Relaxed surfaces of SrSiPt2 (R-3m)

Miller indices refer to the conventional cell with roughly a = 4.1 Å, c = 15.8 Å. A slab's termination, or an adsorbate's site, needn't be the most stable one. Unless it was free, the lattice is the bulk crystal's, which may come from another functional.

A (0001) slab (12 Pt, 6 Si and 6 Sr atoms), relaxed in r2SCAN:
24
Lattice="4.2141 0 0 0 7.299 0 0 0 31.9615" pbc="T T F"
Sr 0 0.023 8.022
Pt 2.107 6.127 9.807
Pt 0 2.399 9.955
Si 2.107 1.213 10.418
Si 0 4.881 10.552
Pt 2.107 3.691 10.967
Pt 0 7.266 11.107
Sr 0 2.45 13.21
Sr 2.107 6.063 13.226
Pt 2.107 1.216 15.405
Pt 0 4.868 15.417
Si 0 0 15.981
Si 2.107 3.649 15.981
Pt 0 2.431 16.545
Pt 2.107 6.083 16.556
Sr 2.107 1.236 18.735
Sr 0 4.849 18.751
Pt 0 0.033 20.855
Pt 2.107 3.608 20.995
Si 0 2.418 21.409
Si 2.107 6.086 21.543
Pt 0 4.9 22.007
Pt 2.107 1.172 22.154
Sr 0 7.276 23.94

A (0001) slab (6 Pt, 3 Si and 3 Sr atoms), relaxed in r2SCAN with the first 4 atoms held:
12
Lattice="4.2141 0 0 -2.107 3.6495 0 0 0 29.7736" pbc="T T F"
Sr 0 2.433 13.22
Pt 2.107 1.216 15.408
Si 0 0 15.981
Pt 0 2.433 16.553
Sr 0 0 7.907
Pt 0 2.433 9.807
Si 2.107 1.216 10.494
Pt 0 0 11.05
Sr 2.107 1.216 18.75
Pt 0 0 20.913
Si 0 2.433 21.459
Pt 2.107 1.216 21.967

A (10-14) slab (12 Pt, 6 Si and 6 Sr atoms), relaxed in r2SCAN:
24
Lattice="4.2141 0 0 0 7.3589 0 0 0 30.157" pbc="T T F"
Pt 0 2.592 7.905
Sr 2.107 0.155 8.21
Si 2.107 3.712 8.396
Pt 0 5.138 8.746
Pt 2.107 5.004 10.438
Si 0 6.263 10.918
Sr 0 2.553 10.95
Pt 2.107 0.095 11.498
Pt 0 0.041 13.168
Sr 2.107 4.945 13.702
Si 2.107 1.227 13.75
Pt 0 2.496 14.247
Pt 2.107 2.45 15.91
Si 0 3.719 16.407
Sr 0 0.001 16.455
Pt 2.107 4.905 16.989
Pt 0 4.851 18.659
Sr 2.107 2.392 19.207
Si 2.107 6.042 19.239
Pt 0 7.3 19.719
Pt 2.107 7.167 21.411
Si 0 1.234 21.761
Sr 0 4.791 21.947
Pt 2.107 2.354 22.252

A (10-17) slab (28 Pt, 14 Si and 14 Sr atoms), relaxed in r2SCAN with the first 20 atoms held:
56
Lattice="8.4281 0 0 -2.107 10.1484 0 0 0 29.2967" pbc="T T F"
Pt 2.107 5.837 12.033
Pt 6.321 5.837 12.033
Sr 0 0.962 12.845
Sr 4.214 0.962 12.845
Pt 0 6.235 13.656
Pt 4.214 6.235 13.656
Si 2.107 7.567 13.837
Si 6.321 7.567 13.837
Pt 0 8.899 14.019
Pt 4.214 8.899 14.019
Sr 2.107 4.024 14.83
Sr 6.321 4.024 14.83
Pt 2.107 9.297 15.641
Pt 6.321 9.297 15.641
Si 2.107 0.481 15.822
Si 6.321 0.481 15.822
Pt 0 1.813 16.004
Pt 4.214 1.813 16.004
Sr 0 7.086 16.815
Sr 4.214 7.086 16.815
Pt 0.021 7.174 7.927
Pt 4.126 7.311 7.867
Si 6.322 8.045 7.894
Si 2.038 8.261 8.194
Pt -0.681 9.832 8.668
Pt 4.96 9.858 8.708
Sr 2.111 4.927 8.816
Sr 6.301 4.91 8.795
Pt 4.238 0.107 9.352
Si 2.356 1.494 9.811
Si 6.108 1.503 9.833
Pt 0.024 1.788 9.936
Pt 4.228 2.858 10.079
Sr 0.026 7.957 10.896
Sr 4.164 7.986 10.893
Pt 1.895 3.184 11.459
Pt 6.564 3.195 11.457
Si 4.213 4.616 11.713
Si 0.013 4.466 12.075
Pt 2.104 2.203 17.674
Pt 6.325 2.2 17.679
Si 0.012 3.517 17.857
Si 4.202 3.514 17.851
Pt 2.104 4.905 17.964
Pt 6.323 4.884 17.967
Sr 6.319 10.03 18.71
Sr 2.111 10.068 18.66
Si 6.321 6.766 19.486
Pt -0.001 5.226 19.677
Pt 4.213 5.238 19.663
Si 2.102 6.468 19.885
Pt -0.126 7.912 19.907
Pt 4.343 7.918 19.912
Sr 2.125 3.256 20.588
Sr 6.303 3.313 20.606
Pt 2.108 8.422 21.127

A (01-15) slab (24 Pt, 12 Si and 12 Sr atoms), relaxed in r2SCAN:
48
Lattice="8.4801 0 0 -2.0941 8.1638 0 0 0 30.1464" pbc="T T F"
Sr 5.522 1.417 7.929
Pt 0.111 2.312 7.899
Pt 2.223 0.641 8.01
Si 7.46 3.961 9.043
Si 0.228 0.14 9.131
Pt 6.619 6.015 9.758
Sr 1.149 6.874 10.106
Sr 2.266 2.702 10.191
Pt 5.404 3.6 10.235
Pt 4.454 7.549 10.166
Pt 7.531 1.893 10.36
Si 4.224 5.422 11.277
Si 5.454 1.399 11.502
Pt 2.192 4.929 12.546
Pt 3.276 0.831 12.636
Sr -0.943 4.139 12.612
Pt 3.326 7.379 12.598
Sr 0.122 0.013 12.659
Pt 4.341 3.293 12.669
Si 1.204 6.834 13.83
Si 2.243 2.75 13.869
Pt 1.22 4.668 15.041
Pt -0.928 6.294 15.021
Pt 2.286 0.58 15.125
Sr 5.454 1.393 15.096
Pt 0.138 2.206 15.106
Sr 4.384 5.481 15.05
Si 0.154 0.04 16.317
Si -0.886 4.124 16.277
Sr 2.3 2.735 17.535
Pt 5.497 3.581 17.478
Pt 6.562 6.043 17.51
Sr 1.236 6.861 17.487
Pt 4.418 7.659 17.548
Pt 7.646 1.945 17.601
Si 4.384 5.476 18.645
Si 5.614 1.452 18.869
Pt 2.306 4.981 19.786
Pt 4.434 3.274 19.912
Sr 0.209 0 20.041
Sr -0.909 4.172 19.956
Pt 3.289 7.489 19.98
Pt 3.219 0.859 20.388
Si 1.13 6.734 21.016
Si 2.378 2.913 21.104
Pt -0.865 6.234 22.136
Pt 1.247 4.563 22.248
Sr 4.316 5.457 22.217
